Relaxed structures from a DFT study of these cases:
- tris(tert-butoxy)(hydroxy)silane adsorbed on bare W(110)
- the reaction Si(OH)(OtBu)3 → Si(OtBu)3* + OH* (Si(OH)(OtBu)3 = tris(tert-butoxy)(hydroxy)silane) on bare W(110)
- the reaction Si(OH)(OtBu)3 → Si(OH)(OtBu)2* + OtBu* (Si(OH)(OtBu)3 = tris(tert-butoxy)(hydroxy)silane) on bare W(110)
- the reaction Si(OH)(OtBu)3 → C12H27O4Si* + H* (by C-H scission; Si(OH)(OtBu)3 = tris(tert-butoxy)(hydroxy)silane) on bare W(110)

They can include metastable forms and reference structures, such as a clean host or a free molecule. Learned potentials proposed many of the starting structures, and made any amorphous part.

A slab (C12H28O4SiW64), relaxed in r2SCAN+rVV10 with the first 32 atoms held:
109
Lattice="10.9511 0 0 -3.6504 10.3248 0 0 0 30" pbc="T T F"
W 0.913 1.291 6
W 3.65 1.291 6
W 6.388 1.291 6
W 9.126 1.291 6
W 0 3.872 6
W 2.738 3.872 6
W 5.476 3.872 6
W 8.213 3.872 6
W -0.913 6.453 6
W 1.825 6.453 6
W 4.563 6.453 6
W 7.301 6.453 6
W -1.825 9.034 6
W 0.913 9.034 6
W 3.65 9.034 6
W 6.388 9.034 6
W 0 0 8.235
W 2.738 0 8.235
W 5.476 0 8.235
W 8.213 0 8.235
W -0.913 2.581 8.235
W 1.825 2.581 8.235
W 4.563 2.581 8.235
W 7.301 2.581 8.235
W -1.825 5.162 8.235
W 0.913 5.162 8.235
W 3.65 5.162 8.235
W 6.388 5.162 8.235
W -2.738 7.744 8.235
W 0 7.744 8.235
W 2.738 7.744 8.235
W 5.476 7.744 8.235
W 0.911 1.29 10.475
W 3.651 1.292 10.476
W 6.379 1.302 10.487
W 9.124 1.29 10.475
W 0 3.871 10.474
W 2.751 3.863 10.481
W 5.477 3.872 10.476
W 8.213 3.87 10.477
W -0.913 6.452 10.482
W 1.824 6.451 10.477
W 4.562 6.454 10.474
W 7.299 6.454 10.476
W -1.826 9.033 10.479
W 0.913 9.032 10.478
W 3.652 9.036 10.474
W 6.388 9.034 10.479
W -0.909 2.582 12.637
W 1.813 2.563 12.623
W 7.313 2.593 12.64
W -1.816 5.175 12.635
W 0.922 5.158 12.643
W 3.656 5.174 12.624
W 6.398 5.184 12.626
W 2.738 7.738 12.642
W 5.476 7.75 12.644
W -2.737 7.751 12.649
W -0.929 10.305 12.633
W 1.818 10.293 12.618
W 4.559 10.321 12.635
W 7.295 10.322 12.647
W 4.561 2.584 12.734
W -0.001 7.737 12.65
O 4.566 2.389 14.93
H 3.834 1.765 15.061
H 9.453 2.899 15.207
H 8.288 5.092 15.357
H 6.187 0.168 15.594
H 2.444 4.114 15.671
H 0.022 10.23 15.779
O 6.917 2.908 15.909
H 3.524 6.375 15.911
C 9.262 2.69 16.267
Si 5.359 2.852 16.335
H 9.142 1.612 16.385
C 8.14 4.926 16.43
H 2.623 9.062 16.613
C 2.587 10.153 16.634
C 8.02 3.438 16.715
H 7.234 5.456 16.729
H -0.817 3.02 16.835
C 2.453 4.014 16.761
O 4.88 4.31 16.811
C 0.093 10.061 16.86
H 2.493 2.953 17.025
H 8.996 5.348 16.961
C 3.538 6.252 16.998
H 0.054 8.978 16.993
H 7.171 0.197 17.063
H 1.511 4.419 17.138
H 2.875 0.178 17.352
C 5.036 0.296 17.441
O 4.945 1.749 17.444
C 3.623 4.779 17.365
H 2.625 6.689 17.408
H 4.399 6.795 17.394
C 7.758 3.188 18.197
H 7.659 2.121 18.401
H 6.852 3.697 18.531
H 8.596 3.573 18.78
C 3.689 4.586 18.874
C 1.527 10.225 18.903
H 1.599 9.14 18.995
H 3.805 3.528 19.116
H 6.076 0.347 19.33
H 2.776 4.956 19.345
H 4.537 5.136 19.286
H 4.314 0.245 19.474

A slab (C12H28O4SiW64), relaxed in r2SCAN+rVV10 with the first 32 atoms held:
109
Lattice="10.9511 0 0 -3.6504 10.3248 0 0 0 30" pbc="T T F"
W 0.913 1.291 6
W 3.65 1.291 6
W 6.388 1.291 6
W 9.126 1.291 6
W 0 3.872 6
W 2.738 3.872 6
W 5.476 3.872 6
W 8.213 3.872 6
W -0.913 6.453 6
W 1.825 6.453 6
W 4.563 6.453 6
W 7.301 6.453 6
W -1.825 9.034 6
W 0.913 9.034 6
W 3.65 9.034 6
W 6.388 9.034 6
W 0 0 8.235
W 2.738 0 8.235
W 5.476 0 8.235
W 8.213 0 8.235
W -0.913 2.581 8.235
W 1.825 2.581 8.235
W 4.563 2.581 8.235
W 7.301 2.581 8.235
W -1.825 5.162 8.235
W 0.913 5.162 8.235
W 3.65 5.162 8.235
W 6.388 5.162 8.235
W -2.738 7.744 8.235
W 0 7.744 8.235
W 2.738 7.744 8.235
W 5.476 7.744 8.235
W 0.909 1.292 10.479
W 3.647 1.295 10.476
W 6.388 1.285 10.467
W 9.126 1.29 10.473
W -0.006 3.871 10.477
W 2.737 3.869 10.473
W 5.473 3.868 10.466
W 8.203 3.877 10.486
W -0.923 6.452 10.483
W 1.83 6.45 10.459
W 4.581 6.45 10.489
W 7.289 6.456 10.519
W -1.823 9.045 10.462
W 0.918 9.036 10.467
W 3.669 9.022 10.48
W 6.399 9.028 10.487
W 0.015 0.002 12.636
W 5.46 0.006 12.605
W 8.223 0.012 12.631
W -0.907 2.598 12.642
W 1.814 2.583 12.65
W 4.545 2.566 12.621
W 7.298 2.571 12.618
W 3.631 5.14 12.609
W 0.915 5.176 12.633
W 2.753 7.729 12.631
W 0.032 7.777 12.577
W -0.914 10.318 12.638
W -1.77 5.15 12.674
W 6.331 5.108 12.736
W 8.203 7.77 12.714
W 5.501 7.744 12.786
O -2.197 6.384 14.392
H 2.591 8.308 14.718
H 3.965 10.173 14.807
H 7.044 2.59 14.94
H -1.404 6.633 14.885
O 6.535 5.356 15.041
Si 6.925 7.03 14.954
O 5.321 7.708 15.031
H 5.334 3.047 15.275
H -0.955 8.447 15.471
H 8.88 4.057 15.61
H 2.999 6.751 15.56
C 3.005 7.838 15.639
C 6.348 3.021 15.681
C 4.484 9.872 15.742
H -2.935 10.02 15.723
H 5.515 10.218 15.72
C 4.393 8.369 15.952
C 6.804 4.39 16.137
O 7.53 7.477 16.415
H 2.289 8.143 16.407
H 7.596 0.078 16.532
H 6.366 2.332 16.529
C 8.286 4.339 16.482
C -1.053 8.144 16.52
H -0.734 7.105 16.655
C -2.88 9.813 16.796
H 8.633 5.296 16.868
C -2.474 8.365 17.037
H 4.919 4.858 17.068
H -0.36 8.768 17.089
H 1.51 0.167 17.227
H 8.435 3.581 17.254
C 5.976 4.814 17.338
H 7.104 10.029 17.253
C 4.712 8.036 17.403
H 4.579 6.975 17.596
H 6.305 5.784 17.703
H 5.726 8.319 17.664
H 4.016 8.584 18.04
H 6.097 4.084 18.141
C -2.519 8.027 18.525
H -2.225 6.989 18.689
H 7.427 8.168 18.925
H -1.836 8.673 19.079

A slab (C12H28O4SiW64), relaxed in r2SCAN+rVV10 with the first 32 atoms held:
109
Lattice="10.9511 0 0 -3.6504 10.3248 0 0 0 30" pbc="T T F"
W 0.913 1.291 6
W 3.65 1.291 6
W 6.388 1.291 6
W 9.126 1.291 6
W 0 3.872 6
W 2.738 3.872 6
W 5.476 3.872 6
W 8.213 3.872 6
W -0.913 6.453 6
W 1.825 6.453 6
W 4.563 6.453 6
W 7.301 6.453 6
W -1.825 9.034 6
W 0.913 9.034 6
W 3.65 9.034 6
W 6.388 9.034 6
W 0 0 8.235
W 2.738 0 8.235
W 5.476 0 8.235
W 8.213 0 8.235
W -0.913 2.581 8.235
W 1.825 2.581 8.235
W 4.563 2.581 8.235
W 7.301 2.581 8.235
W -1.825 5.162 8.235
W 0.913 5.162 8.235
W 3.65 5.162 8.235
W 6.388 5.162 8.235
W -2.738 7.744 8.235
W 0 7.744 8.235
W 2.738 7.744 8.235
W 5.476 7.744 8.235
W 0.912 1.29 10.479
W 3.65 1.289 10.471
W 6.388 1.29 10.473
W 9.125 1.289 10.483
W -0.002 3.873 10.479
W 2.739 3.873 10.477
W 5.464 3.882 10.48
W 8.212 3.87 10.476
W 1.837 6.447 10.488
W -0.911 6.454 10.475
W 4.562 6.454 10.475
W 7.302 6.453 10.475
W -1.826 9.033 10.479
W 0.914 9.032 10.474
W 3.65 9.032 10.478
W 6.389 9.034 10.478
W 5.475 0.006 12.63
W 8.22 0.01 12.639
W 1.813 2.56 12.633
W 4.552 2.561 12.618
W 7.295 2.586 12.642
W 10.032 2.577 12.649
W 0.883 5.147 12.623
W 6.395 5.171 12.622
W 9.12 5.161 12.643
W -2.734 7.746 12.642
W -0.001 7.74 12.639
W 2.744 7.757 12.645
W 5.488 7.76 12.627
W -0.912 10.32 12.643
W 0.004 0.002 12.653
W 3.649 5.162 12.733
O 3.478 5.058 14.941
H 3.371 4.089 14.979
H 2.849 9.908 15.279
H 0.651 8.708 15.428
H 1.626 2.854 15.626
H 5.684 6.515 15.601
H 5.69 3.997 15.843
H -0.583 3.983 15.892
O 2.889 7.38 15.944
Si 2.97 5.818 16.349
C 3.014 9.724 16.346
C 0.823 8.511 16.49
H 4.092 9.655 16.507
C 6.005 6.592 16.646
H 7.098 6.599 16.644
C 1.773 2.871 16.713
O 1.506 5.292 16.763
H 0.337 7.571 16.754
C 2.316 8.447 16.772
H 6.273 0.253 16.904
H 2.843 2.916 16.942
H 7.058 4.031 16.949
C 5.969 4.097 16.895
C -0.452 3.985 16.977
H 5.652 7.545 17.045
H 1.39 1.925 17.099
H 0.366 9.323 17.06
C 1.026 4.047 17.33
H -0.905 3.078 17.384
H -0.972 4.854 17.386
H 5.543 3.262 17.456
O 4.034 5.414 17.498
C 5.49 5.423 17.473
C 2.578 8.169 18.249
H 3.648 8.091 18.447
H 2.093 7.246 18.575
C 1.238 4.103 18.836
H 2.175 8.99 18.844
C 5.915 5.559 18.927
H 7.003 5.553 19.005
H 2.299 4.203 19.069
H 0.858 3.193 19.305
H 0.704 4.957 19.258
H 5.54 6.494 19.347
H 5.517 4.731 19.516

A slab (C12H28O4SiW64), relaxed in r2SCAN+rVV10 with the first 32 atoms held:
109
Lattice="10.9511 0 0 -3.6504 10.3248 0 0 0 30" pbc="T T F"
W 0.913 1.291 6
W 3.65 1.291 6
W 6.388 1.291 6
W 9.126 1.291 6
W 0 3.872 6
W 2.738 3.872 6
W 5.476 3.872 6
W 8.213 3.872 6
W -0.913 6.453 6
W 1.825 6.453 6
W 4.563 6.453 6
W 7.301 6.453 6
W -1.825 9.034 6
W 0.913 9.034 6
W 3.65 9.034 6
W 6.388 9.034 6
W 0 0 8.235
W 2.738 0 8.235
W 5.476 0 8.235
W 8.213 0 8.235
W -0.913 2.581 8.235
W 1.825 2.581 8.235
W 4.563 2.581 8.235
W 7.301 2.581 8.235
W -1.825 5.162 8.235
W 0.913 5.162 8.235
W 3.65 5.162 8.235
W 6.388 5.162 8.235
W -2.738 7.744 8.235
W 0 7.744 8.235
W 2.738 7.744 8.235
W 5.476 7.744 8.235
W 0.929 1.276 10.503
W 3.646 1.303 10.506
W 6.38 1.295 10.482
W 9.128 1.288 10.466
W 0.019 3.858 10.474
W 2.75 3.862 10.484
W 5.483 3.869 10.471
W 8.222 3.869 10.467
W -0.905 6.447 10.462
W 7.298 6.448 10.472
W 1.823 6.452 10.47
W 4.56 6.456 10.47
W -1.843 9.028 10.468
W 3.642 9.039 10.473
W 6.375 9.039 10.468
W 0.896 9.051 10.498
W -0.894 2.578 12.62
W 7.335 2.579 12.639
W -1.803 5.174 12.614
W 0.92 5.174 12.64
W 3.669 5.183 12.611
W 6.393 5.188 12.602
W -0.002 7.718 12.647
W 2.733 7.74 12.64
W 5.462 7.748 12.632
W 8.218 7.692 12.585
W 1.821 10.279 12.647
W 4.565 10.303 12.627
W 10.91 0.012 12.681
W 1.828 2.625 12.737
W 4.598 2.611 12.707
W -0.908 10.287 12.768
O -2.522 10.082 14.353
H 7.123 3.463 14.655
H -2.497 9.241 14.828
Si 3.289 1.258 14.904
H 0.47 4.7 14.949
O 4.663 2.282 14.959
O 2.007 2.407 15.03
H -0.754 2.642 15.001
H 5.095 4.884 15.095
H 7.201 1.78 15.362
H 1.355 8.893 15.354
C 6.934 2.823 15.549
H -1.017 8.189 15.498
H 2.012 4.922 15.829
H -0.184 1.225 15.918
C -0.255 2.312 15.927
C 1.026 4.461 15.871
C 5.489 2.953 15.991
C 1.111 2.956 16.072
C 5.055 4.403 16.081
O 3.26 0.444 16.328
H 7.607 3.228 16.307
C 1.352 9.04 16.437
H 4.035 4.484 16.458
C -1.061 8.444 16.562
H -0.903 2.631 16.747
H 0.454 4.91 16.687
H 5.721 4.955 16.749
H 2.139 9.751 16.689
H -2.064 8.791 16.827
H 1.602 8.082 16.901
C -0.019 9.502 16.913
H -0.863 7.525 17.118
H 5.755 1.267 17.319
C 5.355 2.277 17.345
C 1.657 2.675 17.464
H 1.762 1.609 17.644
H 2.622 3.159 17.607
H 4.326 2.232 17.686
H 5.937 2.856 18.065
H 0.963 3.096 18.194
C -0.025 9.718 18.425
H 4.355 0.147 18.72
H -1.013 10.039 18.76
H 0.223 8.784 18.933

A slab (C12H28O4SiW64), relaxed in r2SCAN+rVV10 with the first 32 atoms held:
109
Lattice="10.9511 0 0 -3.6504 10.3248 0 0 0 30" pbc="T T F"
W 0.913 1.291 6
W 3.65 1.291 6
W 6.388 1.291 6
W 9.126 1.291 6
W 0 3.872 6
W 2.738 3.872 6
W 5.476 3.872 6
W 8.213 3.872 6
W -0.913 6.453 6
W 1.825 6.453 6
W 4.563 6.453 6
W 7.301 6.453 6
W -1.825 9.034 6
W 0.913 9.034 6
W 3.65 9.034 6
W 6.388 9.034 6
W 0 0 8.235
W 2.738 0 8.235
W 5.476 0 8.235
W 8.213 0 8.235
W -0.913 2.581 8.235
W 1.825 2.581 8.235
W 4.563 2.581 8.235
W 7.301 2.581 8.235
W -1.825 5.162 8.235
W 0.913 5.162 8.235
W 3.65 5.162 8.235
W 6.388 5.162 8.235
W -2.738 7.744 8.235
W 0 7.744 8.235
W 2.738 7.744 8.235
W 5.476 7.744 8.235
W 0.907 1.291 10.468
W 3.642 1.287 10.463
W 6.381 1.306 10.489
W 9.107 1.302 10.477
W 0 3.87 10.465
W 2.753 3.867 10.48
W 5.485 3.865 10.498
W 8.193 3.884 10.498
W 1.833 6.448 10.47
W 4.579 6.437 10.493
W -0.911 6.452 10.474
W 7.298 6.456 10.474
W -1.823 9.035 10.472
W 0.916 9.027 10.471
W 3.653 9.034 10.464
W 6.386 9.037 10.471
W -0.002 0.015 12.615
W -0.905 2.588 12.631
W 1.804 2.574 12.615
W -1.78 5.163 12.601
W 0.927 5.162 12.637
W 3.656 5.163 12.643
W -2.731 7.744 12.641
W 0.023 7.738 12.632
W 2.738 7.729 12.636
W 5.453 7.769 12.62
W -0.919 10.31 12.617
W 1.809 10.281 12.589
W 4.555 10.323 12.644
W 4.515 2.55 12.72
W 7.326 2.58 12.745
W 6.417 5.22 12.809
H 7.719 7.992 14.653
O 4.591 2.429 14.823
H 8.623 0.389 14.87
O 7.093 2.682 15.043
Si 5.753 3.783 15.012
O 6.768 5.266 14.972
H 4.877 1.545 15.094
H -1.989 6.679 15.066
H 5.431 7.684 15.089
H 9.837 2.405 15.169
H 2.57 4.005 15.43
C 8.103 7.26 15.411
H 7.03 0.085 15.658
C 8.008 0.552 15.776
C 6.969 6.386 15.92
H 2.896 5.629 16.045
C 5.701 7.209 16.044
C 7.909 2.037 16.088
C 9.287 2.674 16.081
H 9.225 3.761 16.126
H -2.495 7.923 16.205
C 2.706 4.594 16.34
H 4.861 6.598 16.36
O 5.099 4.202 16.474
H 8.547 0.045 16.58
H 3.337 1.969 16.692
H 5.86 8.017 16.764
H 9.877 2.31 16.926
H 1.768 4.565 16.901
C 3.846 4.036 17.179
H 8.329 5.272 17.183
C 7.402 5.838 17.276
H 6.254 1.71 17.43
C 7.231 2.192 17.441
C 3.55 2.586 17.562
H 7.102 3.234 17.718
H 6.628 5.213 17.707
H 7.589 6.677 17.949
H 4.375 2.154 18.13
H 7.843 1.7 18.199
H 2.667 2.571 18.204
H 4.215 5.893 18.253
C 4.01 4.843 18.468
H 4.833 4.443 19.065
H 3.096 4.787 19.062

A slab (C12H28O4SiW64), relaxed in r2SCAN+rVV10 with the first 32 atoms held:
109
Lattice="10.9511 0 0 -3.6504 10.3248 0 0 0 30" pbc="T T F"
W 0.913 1.291 6
W 3.65 1.291 6
W 6.388 1.291 6
W 9.126 1.291 6
W 0 3.872 6
W 2.738 3.872 6
W 5.476 3.872 6
W 8.213 3.872 6
W -0.913 6.453 6
W 1.825 6.453 6
W 4.563 6.453 6
W 7.301 6.453 6
W -1.825 9.034 6
W 0.913 9.034 6
W 3.65 9.034 6
W 6.388 9.034 6
W 0 0 8.235
W 2.738 0 8.235
W 5.476 0 8.235
W 8.213 0 8.235
W -0.913 2.581 8.235
W 1.825 2.581 8.235
W 4.563 2.581 8.235
W 7.301 2.581 8.235
W -1.825 5.162 8.235
W 0.913 5.162 8.235
W 3.65 5.162 8.235
W 6.388 5.162 8.235
W -2.738 7.744 8.235
W 0 7.744 8.235
W 2.738 7.744 8.235
W 5.476 7.744 8.235
W 0.9 1.297 10.484
W 3.651 1.291 10.47
W 6.401 1.274 10.477
W 9.116 1.296 10.516
W -0.003 3.87 10.487
W 2.741 3.871 10.469
W 5.492 3.862 10.483
W 8.23 3.874 10.497
W 7.302 6.447 10.473
W -0.901 6.459 10.461
W 1.823 6.453 10.475
W 4.559 6.452 10.459
W -1.823 9.034 10.468
W 0.911 9.035 10.475
W 3.654 9.033 10.477
W 6.374 9.04 10.475
W 1.853 2.591 12.64
W 4.561 2.564 12.629
W 3.659 5.146 12.624
W 0.9 5.171 12.619
W 6.322 5.189 12.633
W -0.007 7.745 12.639
W 2.725 7.728 12.619
W 5.485 7.714 12.623
W -2.723 7.754 12.604
W -3.629 10.311 12.62
W -0.898 10.323 12.634
W 1.821 10.317 12.619
W 7.309 2.53 12.747
W -1.795 5.169 12.659
W -0.825 2.554 12.756
W 4.565 10.304 12.752
O 7.627 4.4 14.053
H 5.625 7.689 14.868
Si 8.269 1.748 14.962
H 1.287 3.633 15.022
H 7.534 4.368 15.015
H 7.294 9.345 15.033
O 8.421 0.066 15.105
O 9.815 2.444 15.15
H -0.813 5.086 15.247
H 5.184 1.234 15.313
H 5.352 3.736 15.367
H 3.965 7.975 15.51
C 5.03 8.069 15.722
H 1.371 2.078 15.877
C 1.036 3.115 15.958
C 6.919 9.665 16.016
C 5.412 9.49 16.082
H -0.08 0.371 16.176
C -0.452 3.193 16.244
C -0.939 4.632 16.236
O 7.505 2.383 16.287
C 5.354 1.192 16.394
C 5.494 3.687 16.452
H 8.964 4.689 16.54
H 5.288 7.397 16.546
H 5.853 0.25 16.624
H 1.594 3.605 16.759
H 6.09 4.547 16.777
H 7.405 9.029 16.76
H 4.376 1.195 16.881
C 6.172 2.386 16.86
H 4.508 3.77 16.912
H -0.352 5.223 16.943
H 3.8 9.545 17.518
C 4.858 9.804 17.464
C -0.724 2.582 17.614
H 8.625 0.529 17.713
H -0.325 1.573 17.703
H 9.165 2.581 17.844
H 5.392 9.21 18.208
C 6.359 2.357 18.373
H -0.213 3.2 18.356
H 6.838 1.432 18.694
H 6.97 3.202 18.697
H 5.388 2.428 18.867

A slab (C12H28O4SiW64), relaxed in r2SCAN+rVV10 with the first 32 atoms held:
109
Lattice="10.9511 0 0 -3.6504 10.3248 0 0 0 30" pbc="T T F"
W 0.913 1.291 6
W 3.65 1.291 6
W 6.388 1.291 6
W 9.126 1.291 6
W 0 3.872 6
W 2.738 3.872 6
W 5.476 3.872 6
W 8.213 3.872 6
W -0.913 6.453 6
W 1.825 6.453 6
W 4.563 6.453 6
W 7.301 6.453 6
W -1.825 9.034 6
W 0.913 9.034 6
W 3.65 9.034 6
W 6.388 9.034 6
W 0 0 8.235
W 2.738 0 8.235
W 5.476 0 8.235
W 8.213 0 8.235
W -0.913 2.581 8.235
W 1.825 2.581 8.235
W 4.563 2.581 8.235
W 7.301 2.581 8.235
W -1.825 5.162 8.235
W 0.913 5.162 8.235
W 3.65 5.162 8.235
W 6.388 5.162 8.235
W -2.738 7.744 8.235
W 0 7.744 8.235
W 2.738 7.744 8.235
W 5.476 7.744 8.235
W 0.913 1.291 10.476
W 3.648 1.297 10.475
W 6.389 1.289 10.469
W 9.122 1.289 10.473
W 0.004 3.866 10.478
W 2.726 3.874 10.475
W 5.474 3.867 10.47
W 8.201 3.878 10.48
W 4.577 6.444 10.473
W -0.912 6.457 10.501
W 1.814 6.456 10.485
W 7.279 6.458 10.484
W -1.799 9.044 10.455
W 0.914 9.038 10.471
W 3.667 9.025 10.478
W 6.4 9.029 10.481
W 0.016 0.014 12.628
W 5.454 0.002 12.607
W 8.215 0.02 12.627
W -0.895 2.578 12.633
W 4.539 2.571 12.618
W 7.302 2.57 12.637
W 3.65 5.148 12.598
W 9.098 5.125 12.594
W 2.773 7.758 12.604
W -0.91 10.295 12.628
W 1.81 2.598 12.65
W 0.942 5.157 12.715
W 6.377 5.162 12.731
W -2.734 7.738 12.697
W -0.027 7.743 12.711
W 5.474 7.756 12.735
O 0.481 6.443 14.348
H 2.69 8.179 14.722
H 7.581 2.688 14.799
H -0.338 6.25 14.827
Si 7.156 7.141 14.899
H 4.012 10.081 14.874
O 6.838 5.425 14.997
O 5.512 7.731 14.966
H 5.836 3.031 15.222
H 9.284 4.331 15.263
H 3.226 6.569 15.393
H -0.856 8.52 15.465
C 6.868 3.064 15.57
C 3.164 7.64 15.576
H -2.908 10.046 15.71
C 4.485 9.758 15.821
C 4.518 8.241 15.922
H 5.479 10.193 15.894
C 7.263 4.454 16.029
C 8.773 4.523 16.217
H 6.982 2.356 16.394
O 7.767 7.457 16.401
H 2.45 7.813 16.386
C -0.906 8.312 16.536
H -1.877 5.49 16.615
H 3.849 10.169 16.609
H -0.508 7.313 16.729
C -2.856 9.845 16.784
H 9.092 3.74 16.911
C -2.336 8.436 17.04
H -0.266 9.034 17.05
H 1.469 0.256 17.227
H 5.449 4.669 17.171
H 7.107 9.982 17.225
C 6.527 4.755 17.326
C 4.871 7.816 17.339
H 4.824 6.734 17.436
H 5.864 8.151 17.62
H 6.77 5.751 17.685
H 4.141 8.251 18.024
H 6.822 4.028 18.085
C -2.382 8.106 18.529
H -2.028 7.088 18.702
H 7.554 8.19 18.922
H -1.743 8.794 19.086

A slab (C12H28O4SiW64), relaxed in r2SCAN+rVV10 with the first 32 atoms held:
109
Lattice="10.9511 0 0 -3.6504 10.3248 0 0 0 30" pbc="T T F"
W 0.913 1.291 6
W 3.65 1.291 6
W 6.388 1.291 6
W 9.126 1.291 6
W 0 3.872 6
W 2.738 3.872 6
W 5.476 3.872 6
W 8.213 3.872 6
W -0.913 6.453 6
W 1.825 6.453 6
W 4.563 6.453 6
W 7.301 6.453 6
W -1.825 9.034 6
W 0.913 9.034 6
W 3.65 9.034 6
W 6.388 9.034 6
W 0 0 8.235
W 2.738 0 8.235
W 5.476 0 8.235
W 8.213 0 8.235
W -0.913 2.581 8.235
W 1.825 2.581 8.235
W 4.563 2.581 8.235
W 7.301 2.581 8.235
W -1.825 5.162 8.235
W 0.913 5.162 8.235
W 3.65 5.162 8.235
W 6.388 5.162 8.235
W -2.738 7.744 8.235
W 0 7.744 8.235
W 2.738 7.744 8.235
W 5.476 7.744 8.235
W 4.578 6.463 10.446
W 0.914 1.292 10.474
W 3.645 1.3 10.493
W 6.383 1.294 10.493
W 9.12 1.292 10.482
W 0.012 3.863 10.49
W 2.725 3.869 10.495
W 5.469 3.869 10.49
W 8.227 3.872 10.456
W -0.906 6.447 10.471
W 1.836 6.449 10.486
W 7.305 6.452 10.467
W -1.826 9.033 10.466
W 0.914 9.027 10.455
W 3.643 9.036 10.484
W 6.391 9.037 10.475
W 6.394 5.157 12.628
W 9.103 5.161 12.612
W -2.726 7.727 12.636
W 5.463 7.71 12.625
W 0.007 7.781 12.613
W 2.735 7.767 12.648
W -3.644 10.306 12.616
W -0.919 10.316 12.619
W 4.623 10.261 12.642
W 1.846 2.551 12.741
W 4.547 2.615 12.695
W 7.312 2.575 12.66
W 10.001 2.572 12.65
W 3.666 5.149 12.691
W 0.869 5.212 12.703
W 1.823 10.305 12.678
O 5.904 1.642 14.077
H 10.237 1.963 14.757
Si 2.561 4.502 14.844
O 1.916 2.897 15.001
O 0.977 5.233 14.975
H 1.19 0.398 15.134
H 0.998 6.188 15.122
H 8.079 0.84 15.323
H -0.63 3.673 15.4
H 5.034 6.629 15.499
H 3.209 9.885 15.528
C 6.06 1.573 15.566
C -0.454 2.623 15.618
H 7.37 3.292 15.573
H 4.441 0.159 15.705
C 7.155 0.562 15.848
H 5.645 3.671 15.764
H 2.635 7.397 15.849
H 3.954 1.859 15.872
C 0.983 2.355 16.035
C 6.431 2.963 16.031
C 1.23 0.86 16.129
C 4.727 1.13 16.121
O 3.298 4.754 16.295
H 9.817 2.303 16.411
H 2.2 0.637 16.571
C 5.061 6.404 16.567
H 0.453 0.401 16.744
H 5.824 5.644 16.738
H 7.369 0.54 16.92
C 2.668 7.041 16.886
C 3.696 5.923 17.042
H 6.55 2.967 17.118
H 5.351 7.309 17.106
H 4.791 1.043 17.209
H 1.674 6.706 17.193
C 1.253 3.005 17.384
H 1.004 4.065 17.377
H 2.947 7.892 17.512
H 2.298 2.893 17.669
H 0.63 2.505 18.129
C 3.767 5.472 18.496
H 4.453 4.628 18.587
H 2.784 5.162 18.855
H 4.13 6.284 19.129

A slab (C12H28O4SiW64), relaxed in r2SCAN+rVV10 with the first 32 atoms held:
109
Lattice="10.9511 0 0 -3.6504 10.3248 0 0 0 30" pbc="T T F"
W 0.913 1.291 6
W 3.65 1.291 6
W 6.388 1.291 6
W 9.126 1.291 6
W 0 3.872 6
W 2.738 3.872 6
W 5.476 3.872 6
W 8.213 3.872 6
W -0.913 6.453 6
W 1.825 6.453 6
W 4.563 6.453 6
W 7.301 6.453 6
W -1.825 9.034 6
W 0.913 9.034 6
W 3.65 9.034 6
W 6.388 9.034 6
W 0 0 8.235
W 2.738 0 8.235
W 5.476 0 8.235
W 8.213 0 8.235
W -0.913 2.581 8.235
W 1.825 2.581 8.235
W 4.563 2.581 8.235
W 7.301 2.581 8.235
W -1.825 5.162 8.235
W 0.913 5.162 8.235
W 3.65 5.162 8.235
W 6.388 5.162 8.235
W -2.738 7.744 8.235
W 0 7.744 8.235
W 2.738 7.744 8.235
W 5.476 7.744 8.235
W 0.911 1.291 10.478
W 3.646 1.295 10.476
W 6.383 1.285 10.468
W 9.131 1.291 10.47
W -0.009 3.871 10.472
W 2.74 3.863 10.471
W 5.463 3.873 10.485
W 8.206 3.872 10.481
W 1.837 6.445 10.459
W -0.925 6.454 10.467
W 4.571 6.457 10.515
W 7.29 6.454 10.513
W -1.824 9.045 10.458
W 0.926 9.037 10.469
W 3.672 9.03 10.48
W 6.406 9.03 10.478
W 8.243 -0.001 12.624
W 1.817 2.582 12.642
W 4.54 2.576 12.624
W 7.297 2.554 12.627
W 10.037 2.579 12.63
W 0.899 5.172 12.587
W 0.027 7.771 12.561
W -0.909 10.316 12.63
W 1.808 10.323 12.629
W 7.3 10.312 12.641
W 6.363 5.078 12.723
W -1.77 5.155 12.667
W 3.643 5.174 12.7
W 2.73 7.701 12.718
W 8.202 7.758 12.705
W 5.556 7.72 12.798
H 3.094 9.407 13.672
O -2.177 6.463 14.409
H 3.375 5.565 14.699
C 3.111 6.683 14.658
H 7.457 2.507 14.849
H -1.415 6.733 14.941
Si 6.958 6.88 14.973
O 5.347 7.539 14.964
H 2.118 6.661 15.123
O 6.672 5.215 15.158
H 9.244 4.153 15.261
H 5.764 2.844 15.398
H 7.345 9.905 15.411
H 3.863 9.484 15.489
H -1.326 8.853 15.604
C 6.816 2.866 15.681
C 4.074 7.322 15.662
C 7.247 4.243 16.142
C 8.766 4.309 16.23
C 3.61 8.683 16.181
H 2.526 8.689 16.32
O 7.485 7.386 16.444
H 6.984 2.135 16.475
H 4.506 5.395 16.502
C 7.232 9.816 16.497
H -1.853 5.253 16.664
C -1.473 8.722 16.682
H 6.169 9.733 16.722
C 4.265 6.396 16.845
H 0.322 0.406 16.946
H 9.096 3.5 16.886
H -0.936 7.831 17.022
C -2.957 8.605 17.016
H 4.086 8.893 17.141
H -1.033 9.592 17.175
H 3.329 6.355 17.407
C 6.684 4.493 17.539
H 5.051 6.756 17.508
H 5.63 4.231 17.614
H 6.83 5.528 17.837
H 7.233 3.855 18.234
C 7.796 8.453 18.519
H 6.734 8.345 18.749
H -2.629 7.568 18.883
H -2.773 9.328 19.046
